Relaxed crystal structures

Si (R-3), relaxed in r2SCAN:
{"group": "R-3", "cell": {"a": 9.428, "c": 5.668}, "sites": [["Si", "6c", 0, 0, 0.2876], ["Si", "18f", 0.2318, -0.0351, 0.2508]]}

Si (I41/a), relaxed in r2SCAN:
{"group": "I4_1/a", "origin": 2, "cell": {"a": 6.664, "c": 6.543}, "sites": [["Si", "16f", 0.0972, 0.0996, 0.8868]]}

Si (I41/amd), relaxed in r2SCAN:
{"group": "I4_1/amd", "origin": 1, "cell": {"a": 4.793, "c": 2.656}, "sites": [["Si", "4a", 0, 0, 0]]}

Si (I-42d), relaxed in r2SCAN:
{"group": "I-42d", "cell": {"a": 4, "c": 13.452}, "sites": [["Si", "4b", 0, 0, 0.5], ["Si", "8d", 0.164, 0.25, 0.125]]}

Si (P6222), relaxed in r2SCAN:
{"group": "P6_222", "cell": {"a": 3.89, "c": 4.121}, "sites": [["Si", "3c", 0.5, 0, 0]]}

Si (I4/mmm), relaxed in r2SCAN:
{"group": "I4/mmm", "cell": {"a": 3.367, "c": 6.164}, "sites": [["Si", "4e", 0, 0, 0.1911]]}
